Relaxed structures from a DFT study of CCHCCHCC adsorbed on Ru(10-15)

They can include metastable forms and reference structures, such as a clean host or a free molecule. Learned potentials proposed many of the starting structures, and made any amorphous part.

A slab (C6H2Ru80), relaxed in rev-vdW-DF2 with the first 40 atoms held:
88
Lattice="12.5651 0 0 -1.1695 10.7792 0 0 0 22.5" pbc="T T F"
Ru 6.883 0.747 6
Ru 6.591 3.442 6
Ru 6.299 6.136 6
Ru 6.006 8.831 6
Ru 0.308 0.034 6.134
Ru 0.016 2.728 6.134
Ru -0.276 5.423 6.134
Ru -0.569 8.118 6.134
Ru 4.544 1.856 6.804
Ru 4.252 4.551 6.804
Ru 3.96 7.246 6.804
Ru 3.667 9.941 6.804
Ru 10.535 1.143 6.937
Ru 10.242 3.838 6.937
Ru 9.95 6.533 6.937
Ru 9.657 9.227 6.937
Ru 2.498 0.271 7.607
Ru 2.205 2.966 7.607
Ru 1.913 5.661 7.607
Ru 1.621 8.355 7.607
Ru 8.196 2.252 7.741
Ru 7.903 4.947 7.741
Ru 7.611 7.642 7.741
Ru 7.318 10.337 7.741
Ru 0.159 1.381 8.411
Ru -0.134 4.075 8.411
Ru -0.426 6.77 8.411
Ru -0.718 9.465 8.411
Ru 6.149 0.667 8.544
Ru 5.857 3.362 8.544
Ru 5.564 6.057 8.544
Ru 5.272 8.752 8.544
Ru 10.385 2.49 9.214
Ru 10.092 5.185 9.214
Ru 9.8 7.88 9.214
Ru 9.508 10.574 9.214
Ru 3.81 1.777 9.348
Ru 3.518 4.471 9.348
Ru 3.225 7.166 9.348
Ru 2.933 9.861 9.348
Ru 8.317 0.927 9.992
Ru 8.049 3.612 10.017
Ru 7.77 6.309 10.021
Ru 7.472 8.982 10.025
Ru 1.761 0.179 10.121
Ru 1.471 2.869 10.111
Ru 1.178 5.568 10.119
Ru 0.893 8.263 10.12
Ru 5.997 2.016 10.805
Ru 5.7 4.72 10.799
Ru 5.409 7.399 10.801
Ru 5.124 10.11 10.809
Ru 11.981 1.309 10.946
Ru 11.683 3.98 10.95
Ru 11.392 6.692 10.931
Ru 11.111 9.388 10.954
Ru 3.922 0.435 11.63
Ru 3.629 3.118 11.63
Ru 3.329 5.818 11.636
Ru 3.049 8.508 11.635
Ru 8.727 10.493 11.683
Ru 9.636 2.467 11.761
Ru 9.312 5.123 11.844
Ru 9.025 7.863 11.905
Ru 1.57 1.514 12.348
Ru 1.349 4.179 12.326
Ru 1.022 6.896 12.334
Ru 0.754 9.584 12.34
Ru 7.195 3.548 12.49
Ru 6.912 6.21 12.493
Ru 6.619 8.885 12.488
Ru 7.478 0.83 12.59
Ru 11.946 2.682 13.113
Ru 11.625 5.309 13.09
Ru 11.352 8.015 13.13
Ru 11.061 10.717 13.134
C 9.374 1.1 13.245
Ru 5.279 1.954 13.243
Ru 4.979 4.641 13.232
Ru 4.687 7.328 13.234
Ru 4.396 10.027 13.235
C 9.877 6.27 13.46
C 10.276 0.186 13.76
C 9.34 8.499 13.911
C 9.767 7.263 14.498
C 9.403 9.803 14.528
H 10.015 7.087 15.554
H 9.58 9.876 15.61

A slab (C6H2Ru80), relaxed in rev-vdW-DF2 with the first 40 atoms held:
88
Lattice="12.5651 0 0 -1.1695 10.7792 0 0 0 22.5" pbc="T T F"
Ru 6.883 0.747 6
Ru 6.591 3.442 6
Ru 6.299 6.136 6
Ru 6.006 8.831 6
Ru 0.308 0.034 6.134
Ru 0.016 2.728 6.134
Ru -0.276 5.423 6.134
Ru -0.569 8.118 6.134
Ru 4.544 1.856 6.804
Ru 4.252 4.551 6.804
Ru 3.96 7.246 6.804
Ru 3.667 9.941 6.804
Ru 10.535 1.143 6.937
Ru 10.242 3.838 6.937
Ru 9.95 6.533 6.937
Ru 9.657 9.227 6.937
Ru 2.498 0.271 7.607
Ru 2.205 2.966 7.607
Ru 1.913 5.661 7.607
Ru 1.621 8.355 7.607
Ru 8.196 2.252 7.741
Ru 7.903 4.947 7.741
Ru 7.611 7.642 7.741
Ru 7.318 10.337 7.741
Ru 0.159 1.381 8.411
Ru -0.134 4.075 8.411
Ru -0.426 6.77 8.411
Ru -0.718 9.465 8.411
Ru 6.149 0.667 8.544
Ru 5.857 3.362 8.544
Ru 5.564 6.057 8.544
Ru 5.272 8.752 8.544
Ru 10.385 2.49 9.214
Ru 10.092 5.185 9.214
Ru 9.8 7.88 9.214
Ru 9.508 10.574 9.214
Ru 3.81 1.777 9.348
Ru 3.518 4.471 9.348
Ru 3.225 7.166 9.348
Ru 2.933 9.861 9.348
Ru 8.33 0.928 10.004
Ru 8.048 3.613 10.011
Ru 7.774 6.304 10.029
Ru 7.471 8.987 10.021
Ru 1.76 0.184 10.123
Ru 1.472 2.875 10.118
Ru 1.177 5.571 10.121
Ru 0.888 8.267 10.124
Ru 5.997 2.018 10.806
Ru 5.71 4.709 10.801
Ru 5.41 7.407 10.806
Ru 5.116 10.102 10.806
Ru 11.969 1.298 10.928
Ru 11.695 3.98 10.943
Ru 11.385 6.684 10.936
Ru 11.104 9.373 10.937
Ru 3.912 0.432 11.636
Ru 3.629 3.106 11.631
Ru 3.333 5.825 11.632
Ru 3.041 8.507 11.636
Ru 8.68 10.52 11.709
Ru 9.619 2.43 11.798
Ru 9.318 5.133 11.872
Ru 8.996 7.864 11.857
Ru 1.552 1.525 12.348
Ru 1.405 4.213 12.329
Ru 1.012 6.894 12.338
Ru 0.713 9.6 12.342
Ru 7.498 0.822 12.491
Ru 7.211 3.522 12.491
Ru 6.905 6.204 12.493
Ru 6.617 8.9 12.487
Ru 11.895 2.668 13.125
Ru 11.661 5.294 13.095
Ru 11.313 8.011 13.13
Ru 11.028 10.698 13.117
Ru 5.281 1.948 13.237
Ru 4.981 4.632 13.229
Ru 4.685 7.33 13.238
Ru 4.387 10.027 13.23
C 10.361 1.379 13.459
C 9.918 6.144 13.536
C 10.101 0.053 13.746
C 9.292 8.402 13.893
C 9.75 7.193 14.504
C 9.377 9.718 14.503
H 10.009 7.067 15.564
H 9.614 9.81 15.573

A slab (C6H2Ru80), relaxed in rev-vdW-DF2 with the first 40 atoms held:
88
Lattice="12.5651 0 0 -1.1695 10.7792 0 0 0 22.5" pbc="T T F"
Ru 6.883 0.747 6
Ru 6.591 3.442 6
Ru 6.299 6.136 6
Ru 6.006 8.831 6
Ru 0.308 0.034 6.134
Ru 0.016 2.728 6.134
Ru -0.276 5.423 6.134
Ru -0.569 8.118 6.134
Ru 4.544 1.856 6.804
Ru 4.252 4.551 6.804
Ru 3.96 7.246 6.804
Ru 3.667 9.941 6.804
Ru 10.535 1.143 6.937
Ru 10.242 3.838 6.937
Ru 9.95 6.533 6.937
Ru 9.657 9.227 6.937
Ru 2.498 0.271 7.607
Ru 2.205 2.966 7.607
Ru 1.913 5.661 7.607
Ru 1.621 8.355 7.607
Ru 8.196 2.252 7.741
Ru 7.903 4.947 7.741
Ru 7.611 7.642 7.741
Ru 7.318 10.337 7.741
Ru 0.159 1.381 8.411
Ru -0.134 4.075 8.411
Ru -0.426 6.77 8.411
Ru -0.718 9.465 8.411
Ru 6.149 0.667 8.544
Ru 5.857 3.362 8.544
Ru 5.564 6.057 8.544
Ru 5.272 8.752 8.544
Ru 10.385 2.49 9.214
Ru 10.092 5.185 9.214
Ru 9.8 7.88 9.214
Ru 9.508 10.574 9.214
Ru 3.81 1.777 9.348
Ru 3.518 4.471 9.348
Ru 3.225 7.166 9.348
Ru 2.933 9.861 9.348
Ru 8.336 0.905 10.004
Ru 8.053 3.59 10.03
Ru 7.747 6.307 10.005
Ru 7.461 8.988 10.013
Ru 1.759 0.189 10.116
Ru 1.47 2.883 10.119
Ru 1.179 5.579 10.123
Ru 0.889 8.276 10.12
Ru 6.004 2.008 10.81
Ru 5.696 4.715 10.802
Ru 5.404 7.396 10.805
Ru 5.129 10.104 10.809
Ru 11.691 3.984 10.943
Ru 11.391 6.691 10.919
Ru 11.988 1.292 10.96
Ru 11.092 9.381 10.958
Ru 3.924 0.424 11.628
Ru 3.632 3.114 11.638
Ru 3.33 5.821 11.637
Ru 3.046 8.504 11.638
Ru 9.276 5.121 11.729
Ru 9.6 2.485 11.849
Ru 9.028 7.804 11.811
Ru 8.775 10.447 11.763
Ru 1.619 1.512 12.335
Ru 1.308 4.219 12.347
Ru 0.984 6.932 12.34
Ru 0.737 9.647 12.336
Ru 7.189 3.528 12.491
Ru 6.917 6.205 12.489
Ru 6.622 8.873 12.491
Ru 7.511 0.799 12.607
Ru 11.919 2.641 13.12
Ru 11.655 5.335 13.103
Ru 11.297 8.057 13.124
Ru 11.078 10.72 13.118
C 9.456 0.895 13.242
Ru 5.284 1.93 13.24
Ru 4.97 4.633 13.231
Ru 4.693 7.328 13.239
Ru 4.405 10.016 13.238
C 9.786 6.732 13.467
C 9.589 5.4 13.772
C 9.986 2.994 13.882
C 10.137 1.632 14.31
C 10.064 4.287 14.521
H 10.326 1.26 15.327
H 10.276 4.367 15.596

A slab (C6H2Ru80), relaxed in rev-vdW-DF2 with the first 40 atoms held:
88
Lattice="12.5651 0 0 -1.1695 10.7792 0 0 0 22.5" pbc="T T F"
Ru 6.883 0.747 6
Ru 6.591 3.442 6
Ru 6.299 6.136 6
Ru 6.006 8.831 6
Ru 0.308 0.034 6.134
Ru 0.016 2.728 6.134
Ru -0.276 5.423 6.134
Ru -0.569 8.118 6.134
Ru 4.544 1.856 6.804
Ru 4.252 4.551 6.804
Ru 3.96 7.246 6.804
Ru 3.667 9.941 6.804
Ru 10.535 1.143 6.937
Ru 10.242 3.838 6.937
Ru 9.95 6.533 6.937
Ru 9.657 9.227 6.937
Ru 2.498 0.271 7.607
Ru 2.205 2.966 7.607
Ru 1.913 5.661 7.607
Ru 1.621 8.355 7.607
Ru 8.196 2.252 7.741
Ru 7.903 4.947 7.741
Ru 7.611 7.642 7.741
Ru 7.318 10.337 7.741
Ru 0.159 1.381 8.411
Ru -0.134 4.075 8.411
Ru -0.426 6.77 8.411
Ru -0.718 9.465 8.411
Ru 6.149 0.667 8.544
Ru 5.857 3.362 8.544
Ru 5.564 6.057 8.544
Ru 5.272 8.752 8.544
Ru 10.385 2.49 9.214
Ru 10.092 5.185 9.214
Ru 9.8 7.88 9.214
Ru 9.508 10.574 9.214
Ru 3.81 1.777 9.348
Ru 3.518 4.471 9.348
Ru 3.225 7.166 9.348
Ru 2.933 9.861 9.348
Ru 8.347 0.879 10.024
Ru 8.034 3.599 9.996
Ru 7.747 6.288 10.005
Ru 7.46 8.985 10.011
Ru 1.768 0.182 10.124
Ru 1.469 2.882 10.115
Ru 1.181 5.576 10.107
Ru 0.886 8.272 10.12
Ru 6 2.03 10.812
Ru 5.705 4.707 10.805
Ru 5.403 7.413 10.805
Ru 5.116 10.095 10.804
Ru 11.983 1.321 10.943
Ru 11.691 4.021 10.946
Ru 11.112 9.415 10.938
Ru 11.39 6.7 10.959
Ru 3.921 0.435 11.634
Ru 3.628 3.13 11.627
Ru 3.341 5.817 11.63
Ru 3.039 8.517 11.635
Ru 9.611 2.371 11.756
Ru 9.352 5.147 11.762
Ru 9.029 7.755 11.783
Ru 8.735 10.455 11.9
Ru 1.631 1.524 12.34
Ru 1.3 4.246 12.335
Ru 1.056 6.888 12.327
Ru 0.735 9.591 12.341
Ru 7.466 0.822 12.514
Ru 6.901 6.235 12.488
Ru 6.607 8.896 12.511
Ru 7.2 3.544 12.594
Ru 12.225 0.042 13.108
Ru 11.965 2.703 13.08
Ru 11.661 5.396 13.115
Ru 11.309 8.055 13.117
Ru 5.259 1.955 13.237
C 9.123 3.82 13.248
Ru 4.986 4.645 13.243
Ru 4.682 7.333 13.237
Ru 4.373 10.029 13.232
C 9.524 8.82 13.442
C 10.017 2.838 13.8
C 10.337 0.346 13.936
C 9.507 1.521 14.082
C 8.656 9.787 14.051
H 8.498 1.417 14.551
H 7.72 9.503 14.582
